Relaxed structures from a DFT study of a Si dangling bond (backed by two N and one O) near the interface of SiO2 on Si3N4

They can include metastable forms and reference structures, such as a clean host or a free molecule. Learned potentials proposed many of the starting structures, and made any amorphous part.

A reaction's end (H11N81O75Si97), relaxed in r2SCAN:
264
Lattice="11.3 0 0 0 11.3 0 0.0291 0.0511 25.4063" pbc="T T T"
Si 9.681 2.838 0.086
O 6.328 10.111 0.094
Si 6.888 8.593 0.223
N 1.787 6.472 0.304
Si 3.243 9.744 0.269
O 9.013 5.917 0.397
N 10.726 7.899 0.422
O 10.354 10.658 0.37
O 11.192 3.166 0.573
O 4.972 5.926 0.787
N 4.213 8.372 0.775
N 1.692 9.29 0.82
Si 1.063 2.036 1.004
N 3.812 11.155 1.038
Si 6.059 4.798 1.147
Si 5.558 10.941 1.224
N 8.518 2.959 1.269
Si 3.429 3.788 1.328
Si 10.03 6.676 1.442
N 6.283 1.1 1.48
O 2.473 2.519 1.659
N 5.042 3.519 1.743
N 6.646 7.934 1.807
Si 1.544 6.152 1.94
Si 7.863 1.454 2.048
N 11.215 5.552 1.995
Si 10.426 11.12 1.973
N 0.404 1.047 2.192
N 2.709 4.965 2.312
Si 5.065 8.44 2.35
N 8.913 0.286 2.409
N 7.152 5.242 2.4
Si 1.337 9.217 2.53
Si 5.572 2.149 2.663
Si 8.103 3.834 2.734
N 5.252 10.082 2.747
N 11.052 9.773 2.838
Si 3.801 11.045 2.839
Si 7.408 6.899 2.949
N 9.153 7.117 2.913
N 1.529 7.564 3.042
H 10.343 9.103 3.105
N 7.124 2.538 3.312
N 2.405 10.238 3.45
Si 10.988 4.671 3.455
H 3.575 7.02 3.465
N 4.34 1.282 3.596
N 0.878 3.487 3.741
N 9.511 3.899 3.7
N 4.424 7.522 3.668
H 9.676 1.253 3.815
Si 0.626 1.771 3.831
Si 2.388 4.276 3.843
N 10.415 1.39 4.522
N 11.181 6.046 4.637
Si 9.662 6.733 4.56
N 6.828 7.347 4.571
N 2.441 5.705 4.719
Si 1.364 6.954 4.705
N 1.939 1.182 4.844
N 3.438 3.545 4.974
Si 1.887 10.753 5.047
Si 3.523 1.88 5.062
N 8.474 5.553 5.149
Si 5.243 7.219 5.148
H 7.399 2.448 5.174
Si 9.044 3.985 5.412
N 0.34 10.413 5.661
Si 10.286 0.327 5.786
N 8.028 2.723 5.936
Si 7.788 6.835 5.931
N 9.254 7.797 5.857
Si 3.314 5.002 5.951
N 4.87 5.68 6.022
N 1.861 7.725 6.199
N 3.078 10.168 6.191
H 10.913 4.912 6.312
N 8.926 10.695 6.282
H 5.559 10.7 6.391
N 5.07 8.294 6.543
N 10.223 4.224 6.593
N 4.164 1.553 6.659
Si 3.357 8.552 6.778
Si 9.292 9.099 6.902
Si 4.284 11.15 6.938
N 10.756 0.855 7.314
N 2.276 5.182 7.361
Si 5.79 5.281 7.437
N 7.001 6.565 7.409
Si 0.379 10.641 7.362
Si 7.462 2.498 7.53
N 6.057 3.554 7.655
Si 1.83 6.811 7.727
Si 7.984 10.911 7.747
N 7.695 9.177 7.758
N 6.795 0.879 7.912
Si 6.328 8.152 7.853
N 10.768 9.299 7.951
N 1.646 0.206 8.148
Si 4.67 2.557 8.075
Si 10.265 3.785 8.205
N 0.6 3.155 8.277
N 3.169 7.71 8.312
Si 0.545 1.492 8.415
N 8.928 2.719 8.486
Si 1.961 4.074 8.624
N 4.223 10.847 8.673
N 3.27 3.101 8.884
N 4.893 5.556 8.852
N 0.591 6.967 8.938
Si 5.664 0.377 9.226
N 8.877 11.184 9.194
Si 0.244 8.619 9.299
Si 4.29 7.032 9.44
Si 2.609 10.967 9.433
N 10.225 4.863 9.546
N 5.613 8.161 9.47
Si 9.405 1.483 9.588
H 5.258 4.992 9.611
N 5.095 1.863 9.704
N 1.703 9.551 9.879
N 11.09 1.279 9.977
H 9.342 4.903 10.034
N 1.704 4.838 10.16
Si 0.241 5.745 10.185
N 6.463 10.664 10.307
Si 3.569 2.302 10.416
N 2.421 0.994 10.675
Si 8.05 11.199 10.68
Si 5.864 9.153 10.848
N 10.899 8.699 10.891
N 8.437 1.602 10.987
N 3.853 6.508 11.038
H 8.786 7.064 11.035
Si 2.918 5.029 11.35
Si 0.65 0.874 11.379
Si 1.168 9.223 11.471
N 3.659 3.48 11.721
N 11.155 6.257 11.826
Si 9.967 7.551 11.761
O 7.038 8.758 11.94
N 4.464 9.188 11.925
N 8.698 10.777 12.243
Si 3.754 7.651 12.322
N 0.939 10.687 12.286
N 2.024 8.022 12.415
Si 9.072 1.193 12.499
N 10.778 1.612 12.612
O 2.219 5.416 12.781
Si 1.136 6.614 12.93
O 5.588 4.744 12.952
Si 7.434 9.956 13.012
N 6.081 11.079 13.054
Si 4.503 3.545 13.273
N 9.616 8.168 13.323
Si 4.607 10.254 13.331
H 10.178 8.992 13.514
O 3.254 11.127 13.548
O 5.382 2.252 13.638
O 8.025 1.662 13.682
N 4.649 7.065 13.765
Si 1.689 10.751 13.809
Si 6.003 5.974 13.92
O 7.453 6.762 13.896
Si 6.497 1.16 13.979
Si 0.094 1.891 14.156
O 1.138 3.115 14.261
O 0.818 6.869 14.516
Si 8.416 7.948 14.523
O 0.924 0.583 14.638
O 3.568 3.757 14.639
O 1.48 9.431 14.692
N 7.577 9.451 14.663
N 4.851 9.559 14.923
O 10.218 2.123 15.224
O 6.199 5.177 15.334
Si 4.507 7.93 15.257
O 6.399 0.539 15.497
Si 2.227 3.298 15.462
Si 1.508 8.015 15.453
Si 6.296 10.197 15.652
O 3.032 7.64 15.834
O 9.118 7.749 15.968
O 2.432 1.866 16.26
O 5.61 7.408 16.358
O 1.515 4.341 16.548
Si 6.318 5.979 16.727
Si 10.228 1.94 16.82
O 10.485 5.769 16.871
O 0.794 8.218 16.884
O 8.76 1.451 17.223
O 0.095 0.936 17.284
Si 9.292 6.789 17.253
O 6.194 9.962 17.272
Si 1.702 0.869 17.369
O 7.805 6.117 17.369
Si 0.169 4.63 17.459
O 1.985 10.545 17.473
O 10.535 3.326 17.558
O 5.453 5.117 17.749
Si 1.222 9.229 18.091
O 4.688 2.745 18.343
O 7.275 3.233 18.549
Si 7.966 1.768 18.582
O 2.269 1.532 18.741
Si 5.793 3.877 18.709
O 9.671 7.513 18.673
O 11.113 9.704 18.746
Si 5.854 10.736 18.661
O 4.388 0.114 18.791
O 6.833 0.685 18.804
O 0.475 5.037 18.989
Si 3.837 1.606 19.124
O 2.085 8.352 19.183
Si 9.999 8.848 19.554
O 9.018 1.552 19.789
O 8.585 9.594 19.78
O 6.058 9.791 19.977
O 5.724 4.556 20.169
O 3.832 6.519 20.195
Si 2.509 7.439 20.473
Si 0.71 4.949 20.578
O 3.93 2.106 20.656
O 1.787 3.761 20.781
Si 7.405 9.787 20.888
O 1.316 6.413 20.961
Si 4.835 5.566 21.066
O 10.616 8.751 21.068
Si 8.959 0.967 21.292
Si 3.127 3.209 21.514
O 10.63 4.557 21.463
O 10.268 0.083 21.611
O 7.688 11.266 21.56
O 2.905 8.433 21.696
O 5.818 6.475 21.95
O 3.973 4.519 21.96
O 7.363 8.599 22.005
O 8.948 2.383 22.139
Si 10.875 9.973 22.141
O 1.161 10.27 22.323
Si 10.086 3.457 22.54
O 2.701 2.397 22.82
Si 6.852 7.301 22.866
Si 2.214 9.2 22.934
O 11.319 2.592 23.051
O 8.101 6.262 23.245
O 10.187 9.516 23.519
Si 1.47 2.861 23.721
O 1.466 4.556 23.721
O 1.283 8.146 23.75
O 3.684 6.51 23.98
O 3.259 9.815 24.016
O 9.388 4.068 24.069
N 6.154 7.7 24.375
Si 8.281 5.33 24.555
Si 2.535 5.479 24.564
H 9.593 1.633 24.762
O 1.545 1.743 24.897
O 6.907 4.679 25.098
Si 4.702 7.154 25.112
Si 9.946 9.311 25.106
O 3.336 4.204 25.179
O 8.445 8.793 25.239
Si 1.078 8.006 25.348

A reaction's end (H11N81O75Si97), relaxed in r2SCAN:
264
Lattice="11.3 0 0 0 11.3 0 0.0291 0.0511 25.4063" pbc="T T T"
Si 9.723 2.339 0.143
O 6.327 10.155 0.126
Si 6.861 8.625 0.226
N 1.798 6.503 0.328
Si 3.209 9.766 0.292
O 9.004 5.9 0.369
N 10.71 7.893 0.421
O 10.349 10.624 0.432
H 7.645 3.107 0.57
O 4.957 5.969 0.763
N 4.183 8.403 0.806
O 11.035 3.027 0.894
N 1.666 9.304 0.852
Si 1.055 2.024 1.067
Si 6.045 4.855 1.109
N 3.787 11.177 1.064
N 8.394 2.946 1.248
Si 3.422 3.803 1.305
Si 5.524 10.945 1.252
Si 10.019 6.642 1.406
N 6.265 1.095 1.548
O 2.497 2.516 1.643
N 5.05 3.539 1.705
N 6.629 7.957 1.813
N 11.22 5.54 1.977
Si 1.544 6.153 1.95
Si 10.48 11.094 2.02
Si 7.807 1.419 2.178
N 0.518 0.942 2.255
N 2.71 4.959 2.317
N 8.997 0.389 2.444
N 7.118 5.263 2.396
Si 5.045 8.448 2.367
Si 1.332 9.203 2.564
Si 5.522 2.181 2.68
Si 8.042 3.874 2.795
N 5.231 10.091 2.772
Si 7.404 6.922 2.941
N 9.151 7.096 2.895
N 11.039 9.732 2.896
Si 3.776 11.05 2.864
N 1.532 7.549 3.063
H 10.33 9.033 3.079
N 7.072 2.562 3.366
Si 10.991 4.627 3.414
H 3.558 7.042 3.49
N 2.405 10.215 3.486
N 4.316 1.294 3.608
N 0.891 3.455 3.736
N 9.503 3.849 3.666
N 4.426 7.516 3.683
H 9.716 1.288 3.848
Si 2.395 4.261 3.847
Si 0.666 1.735 3.866
Si 9.667 6.703 4.536
N 10.45 1.393 4.562
N 11.18 6.002 4.616
N 6.838 7.335 4.573
N 2.443 5.685 4.729
Si 1.358 6.926 4.716
N 1.957 1.159 4.899
N 3.444 3.532 4.986
Si 3.529 1.87 5.096
N 8.472 5.513 5.118
Si 1.901 10.728 5.083
H 7.386 2.446 5.207
Si 5.253 7.202 5.156
Si 9.063 3.954 5.411
N 0.351 10.392 5.683
Si 10.304 0.305 5.804
N 9.27 7.757 5.85
N 8.047 2.698 5.947
Si 7.801 6.8 5.922
Si 3.321 4.989 5.961
N 4.882 5.66 6.024
N 1.862 7.701 6.21
N 3.093 10.143 6.215
H 10.922 4.898 6.309
N 8.941 10.667 6.281
H 5.573 10.677 6.401
N 10.229 4.216 6.597
N 5.082 8.27 6.553
N 4.187 1.532 6.675
Si 3.368 8.525 6.79
Si 9.306 9.066 6.896
Si 4.3 11.127 6.955
N 10.76 0.829 7.337
N 2.287 5.164 7.372
Si 5.803 5.258 7.438
N 7.018 6.537 7.402
Si 0.384 10.617 7.385
Si 7.481 2.476 7.544
N 6.075 3.533 7.658
Si 1.838 6.792 7.739
N 7.712 9.148 7.754
Si 8.001 10.884 7.752
N 6.814 0.856 7.919
Si 6.345 8.124 7.855
N 10.775 9.268 7.957
Si 4.688 2.54 8.088
N 1.66 0.188 8.154
Si 10.279 3.768 8.21
N 0.614 3.137 8.273
N 3.179 7.688 8.32
Si 0.561 1.474 8.422
N 8.946 2.7 8.493
Si 1.974 4.054 8.633
N 4.239 10.829 8.687
N 3.284 3.082 8.889
N 4.909 5.536 8.853
N 0.602 6.945 8.951
Si 5.681 0.359 9.235
N 8.896 11.158 9.196
Si 0.252 8.596 9.311
Si 4.305 7.012 9.443
Si 2.622 10.949 9.443
N 5.63 8.137 9.469
Si 9.424 1.458 9.59
N 10.237 4.845 9.552
H 5.275 4.974 9.614
N 5.113 1.846 9.712
N 1.711 9.535 9.883
N 11.108 1.262 9.982
H 9.361 4.858 10.054
N 1.714 4.815 10.17
Si 0.251 5.725 10.199
N 6.483 10.64 10.304
Si 3.586 2.287 10.424
N 2.436 0.98 10.679
Si 8.068 11.175 10.682
Si 5.876 9.133 10.848
N 10.909 8.681 10.901
N 8.453 1.578 10.986
N 3.865 6.493 11.038
H 8.798 7.046 11.048
Si 0.666 0.857 11.384
Si 2.932 5.015 11.356
Si 1.18 9.208 11.478
N 3.684 3.473 11.718
N 11.167 6.239 11.838
Si 9.978 7.535 11.774
O 7.046 8.737 11.942
N 4.47 9.178 11.915
N 8.714 10.753 12.243
Si 3.767 7.639 12.322
N 0.954 10.673 12.29
N 2.038 8.006 12.414
Si 9.091 1.169 12.5
N 10.793 1.596 12.607
O 2.235 5.405 12.786
O 5.622 4.744 12.94
Si 1.151 6.602 12.939
Si 7.441 9.941 13.01
N 6.093 11.069 13.041
Si 4.541 3.542 13.262
N 9.628 8.158 13.334
Si 4.613 10.251 13.319
H 10.195 8.979 13.523
O 3.265 11.135 13.537
O 5.421 2.249 13.61
O 8.054 1.634 13.689
N 4.662 7.056 13.761
Si 1.704 10.749 13.815
Si 6.02 5.968 13.923
O 7.47 6.756 13.91
Si 6.518 1.147 13.97
Si 0.126 1.894 14.142
O 1.216 3.078 14.184
O 0.835 6.87 14.522
Si 8.426 7.949 14.535
O 0.916 0.566 14.643
O 3.616 3.754 14.627
O 1.52 9.423 14.69
N 7.577 9.447 14.661
N 4.849 9.552 14.905
O 10.276 2.214 15.212
O 6.202 5.168 15.336
Si 4.518 7.923 15.251
Si 2.259 3.296 15.421
O 6.397 0.533 15.485
Si 1.529 8.013 15.463
Si 6.289 10.192 15.642
O 3.05 7.624 15.842
O 9.126 7.778 15.982
O 2.435 1.877 16.248
O 5.637 7.412 16.34
O 1.527 4.362 16.459
Si 6.335 5.982 16.724
Si 10.247 2.004 16.807
O 10.501 5.792 16.839
O 0.809 8.235 16.887
O 8.75 1.559 17.152
O 0.084 0.964 17.268
Si 9.308 6.799 17.253
O 6.157 9.961 17.255
Si 1.692 0.899 17.368
Si 0.215 4.669 17.411
O 7.827 6.114 17.353
O 1.971 10.575 17.477
O 10.588 3.366 17.575
O 5.468 5.147 17.763
Si 1.215 9.256 18.096
O 4.677 2.798 18.377
Si 7.972 1.796 18.538
O 7.275 3.261 18.585
Si 5.832 10.777 18.624
O 6.833 0.711 18.71
O 2.253 1.576 18.735
Si 5.797 3.915 18.738
O 9.681 7.513 18.679
O 11.098 9.713 18.746
O 4.374 0.167 18.767
O 0.605 5.117 18.904
Si 3.819 1.649 19.135
O 2.092 8.403 19.19
Si 9.984 8.858 19.559
O 9.053 1.506 19.698
O 8.561 9.59 19.766
O 6.032 9.849 19.945
O 5.728 4.608 20.192
O 3.817 6.549 20.195
Si 0.729 4.99 20.507
Si 2.501 7.476 20.475
O 3.907 2.118 20.679
O 1.813 3.813 20.749
O 1.304 6.457 20.944
Si 7.376 9.852 20.856
Si 4.819 5.609 21.078
O 10.592 8.773 21.078
Si 8.968 1.007 21.235
O 10.628 4.583 21.291
Si 3.115 3.244 21.523
O 7.672 11.334 21.497
O 10.251 0.101 21.603
O 2.894 8.462 21.711
O 8.935 2.438 22.011
O 3.973 4.548 21.976
O 5.771 6.548 21.961
O 7.282 8.711 22.008
Si 10.849 10 22.147
O 1.137 10.289 22.339
Si 10.026 3.564 22.439
O 2.652 2.459 22.836
Si 6.784 7.414 22.864
Si 2.192 9.222 22.945
O 11.272 2.693 22.962
O 8.047 6.462 23.271
O 10.17 9.55 23.536
Si 1.384 2.931 23.686
O 9.316 4.313 23.725
O 1.415 4.618 23.75
O 1.267 8.167 23.77
O 3.65 6.557 23.975
O 3.228 9.84 24.043
Si 8.315 5.384 24.448
N 6.079 7.797 24.374
Si 2.514 5.515 24.564
O 1.423 1.859 24.906
O 6.937 4.705 25.083
Si 4.657 7.211 25.106
Si 9.928 9.307 25.115
O 3.333 4.245 25.166
O 8.422 8.808 25.258
Si 1.064 8.021 25.365

A reaction's end (H11N81O75Si97), relaxed in r2SCAN:
264
Lattice="11.3 0 0 0 11.3 0 0.0291 0.0511 25.4063" pbc="T T T"
O 6.325 10.118 0.126
Si 9.679 2.424 0.196
Si 6.864 8.595 0.233
N 1.753 6.454 0.315
Si 3.233 9.735 0.284
O 9.071 5.854 0.36
N 10.716 7.901 0.429
O 10.343 10.628 0.402
O 11.157 3.206 0.752
O 5.001 5.909 0.759
N 4.181 8.351 0.809
N 1.679 9.28 0.833
Si 1.052 2.061 1.016
Si 6.111 4.784 1.088
N 3.804 11.145 1.057
N 8.521 2.918 1.347
Si 3.458 3.777 1.302
H 11.223 4.716 1.275
Si 5.551 10.933 1.257
Si 9.968 6.703 1.401
N 6.281 1.079 1.535
O 2.491 2.517 1.646
N 5.07 3.51 1.71
N 6.625 7.923 1.817
N 11.215 5.499 1.979
Si 1.625 6.183 1.958
Si 10.421 11.111 1.99
Si 7.854 1.437 2.111
N 0.433 1.016 2.2
N 2.731 4.952 2.311
N 7.163 5.229 2.389
Si 5.045 8.427 2.366
N 8.914 0.267 2.467
Si 1.323 9.221 2.536
Si 5.565 2.153 2.68
Si 8.092 3.812 2.764
N 5.232 10.065 2.775
Si 7.39 6.88 2.944
N 9.151 7.105 2.897
N 11.044 9.763 2.865
Si 3.788 11.037 2.854
N 1.499 7.55 3.044
H 10.329 9.093 3.116
N 7.096 2.534 3.376
Si 10.985 4.629 3.543
H 3.64 6.895 3.475
N 2.396 10.219 3.467
N 4.323 1.281 3.602
N 0.893 3.466 3.742
N 9.507 3.885 3.742
N 4.408 7.509 3.69
H 9.687 1.236 3.824
Si 0.637 1.738 3.833
Si 2.405 4.255 3.841
N 10.426 1.385 4.533
Si 9.65 6.731 4.547
N 11.178 6.045 4.604
N 6.83 7.347 4.572
N 2.435 5.685 4.716
Si 1.372 6.944 4.714
N 1.941 1.167 4.861
N 3.444 3.534 4.983
Si 3.525 1.866 5.073
N 8.467 5.558 5.141
Si 1.887 10.738 5.063
H 7.413 2.448 5.186
Si 5.248 7.215 5.16
Si 9.032 3.995 5.447
N 0.339 10.401 5.674
Si 10.29 0.321 5.794
N 9.264 7.793 5.849
Si 7.789 6.841 5.934
N 8.036 2.721 5.96
Si 3.314 4.993 5.958
N 4.869 5.674 6.025
N 1.861 7.712 6.202
N 3.08 10.156 6.202
N 8.929 10.689 6.285
H 10.863 4.987 6.378
H 5.561 10.691 6.395
N 10.193 4.274 6.638
N 5.074 8.287 6.551
N 4.167 1.542 6.667
Si 3.361 8.542 6.785
Si 9.3 9.095 6.902
Si 4.287 11.14 6.946
N 10.755 0.849 7.323
N 2.274 5.174 7.363
Si 5.791 5.273 7.44
N 7.004 6.558 7.409
Si 0.378 10.636 7.375
Si 7.464 2.491 7.548
N 6.057 3.547 7.661
Si 1.831 6.802 7.736
N 7.701 9.166 7.756
Si 7.987 10.903 7.752
N 6.798 0.87 7.918
Si 6.333 8.144 7.86
N 10.77 9.289 7.956
Si 4.67 2.549 8.08
N 1.649 0.204 8.152
Si 10.259 3.786 8.237
N 0.594 3.153 8.279
N 3.169 7.7 8.315
Si 0.546 1.489 8.421
N 8.929 2.712 8.504
Si 1.96 4.067 8.63
N 4.226 10.838 8.679
N 3.268 3.092 8.883
N 4.894 5.55 8.853
N 0.589 6.956 8.943
Si 5.667 0.369 9.231
N 8.881 11.173 9.197
Si 0.245 8.61 9.307
Si 4.293 7.026 9.444
Si 2.611 10.962 9.438
N 5.615 8.154 9.471
Si 9.409 1.47 9.598
N 10.225 4.857 9.579
H 5.257 4.985 9.613
N 5.096 1.856 9.705
N 1.706 9.545 9.879
N 11.095 1.27 9.981
H 9.36 4.862 10.1
N 1.71 4.833 10.165
Si 0.246 5.74 10.203
N 6.468 10.654 10.305
Si 3.573 2.298 10.419
N 2.425 0.99 10.676
Si 8.053 11.186 10.685
N 10.905 8.691 10.897
Si 5.865 9.147 10.851
N 8.441 1.588 10.995
N 3.858 6.504 11.038
H 8.793 7.058 11.048
Si 0.656 0.864 11.383
Si 2.927 5.026 11.354
Si 1.176 9.216 11.476
N 3.678 3.482 11.713
N 11.163 6.253 11.84
Si 9.973 7.548 11.774
O 7.038 8.746 11.94
N 4.462 9.188 11.92
N 8.705 10.758 12.241
Si 3.762 7.648 12.324
N 0.951 10.68 12.289
N 2.033 8.014 12.413
Si 9.084 1.173 12.505
N 10.785 1.599 12.608
O 2.229 5.413 12.785
O 5.619 4.751 12.932
Si 1.147 6.611 12.94
Si 7.435 9.945 13.011
N 6.087 11.073 13.046
Si 4.54 3.548 13.256
N 9.624 8.17 13.332
Si 4.607 10.257 13.326
H 10.191 8.991 13.524
O 3.26 11.142 13.544
O 5.421 2.255 13.604
O 8.052 1.634 13.699
N 4.66 7.06 13.759
Si 1.698 10.752 13.816
Si 6.019 5.973 13.917
O 7.468 6.762 13.903
Si 6.513 1.151 13.975
Si 0.122 1.895 14.142
O 1.223 3.069 14.173
O 0.831 6.873 14.523
Si 8.424 7.953 14.533
O 0.902 0.562 14.645
O 3.616 3.757 14.623
O 1.518 9.424 14.69
N 7.574 9.45 14.661
N 4.847 9.554 14.909
O 10.279 2.225 15.216
O 6.205 5.169 15.327
Si 4.517 7.924 15.252
Si 2.261 3.289 15.414
O 6.389 0.536 15.49
Si 1.527 8.014 15.464
Si 6.287 10.193 15.645
O 3.048 7.624 15.84
O 9.128 7.775 15.977
O 2.441 1.869 16.238
O 5.634 7.406 16.339
O 1.523 4.351 16.45
Si 6.337 5.977 16.719
Si 10.252 2 16.81
O 10.502 5.783 16.831
O 0.808 8.232 16.887
O 8.758 1.543 17.152
Si 9.311 6.793 17.246
O 0.093 0.962 17.265
O 7.829 6.11 17.346
O 6.166 9.953 17.255
Si 1.7 0.893 17.363
Si 0.216 4.662 17.407
O 1.976 10.568 17.474
O 10.587 3.361 17.584
O 5.476 5.132 17.754
Si 1.222 9.25 18.097
O 4.693 2.781 18.359
Si 7.981 1.781 18.539
O 7.288 3.248 18.579
Si 5.841 10.763 18.628
O 6.839 0.699 18.714
O 2.268 1.569 18.727
Si 5.809 3.9 18.729
O 9.688 7.504 18.671
O 11.106 9.706 18.749
O 4.382 0.151 18.765
O 0.618 5.115 18.893
Si 3.834 1.638 19.125
O 2.103 8.391 19.184
Si 9.992 8.845 19.557
O 9.061 1.485 19.698
O 8.569 9.574 19.769
O 6.041 9.832 19.947
O 5.738 4.593 20.182
O 3.84 6.543 20.193
Si 0.747 4.975 20.496
Si 2.516 7.462 20.468
O 3.933 2.112 20.666
O 1.837 3.801 20.729
O 1.323 6.44 20.937
Si 7.384 9.834 20.861
Si 4.838 5.596 21.075
O 10.605 8.753 21.072
Si 8.974 0.99 21.237
O 10.648 4.56 21.276
Si 3.135 3.233 21.512
O 7.679 11.317 21.499
O 10.256 0.079 21.602
O 2.902 8.448 21.704
O 8.946 2.424 22.007
O 3.987 4.538 21.972
O 5.798 6.522 21.963
O 7.294 8.692 22.012
Si 10.853 9.978 22.144
O 1.139 10.268 22.35
Si 10.051 3.538 22.427
O 2.675 2.438 22.818
O 11.298 2.656 22.925
Si 6.809 7.388 22.869
Si 2.202 9.2 22.942
O 8.084 6.45 23.279
O 10.16 9.513 23.524
Si 1.398 2.892 23.666
O 9.368 4.306 23.713
O 1.432 4.587 23.727
O 1.275 8.137 23.761
O 3.656 6.533 23.993
O 3.244 9.807 24.037
Si 8.341 5.346 24.439
N 6.096 7.766 24.376
Si 2.523 5.48 24.55
O 1.453 1.811 24.881
O 6.97 4.699 25.055
Si 4.69 7.158 25.118
Si 9.921 9.311 25.106
O 3.336 4.218 25.167
O 8.433 8.767 25.285
Si 1.064 8.004 25.352
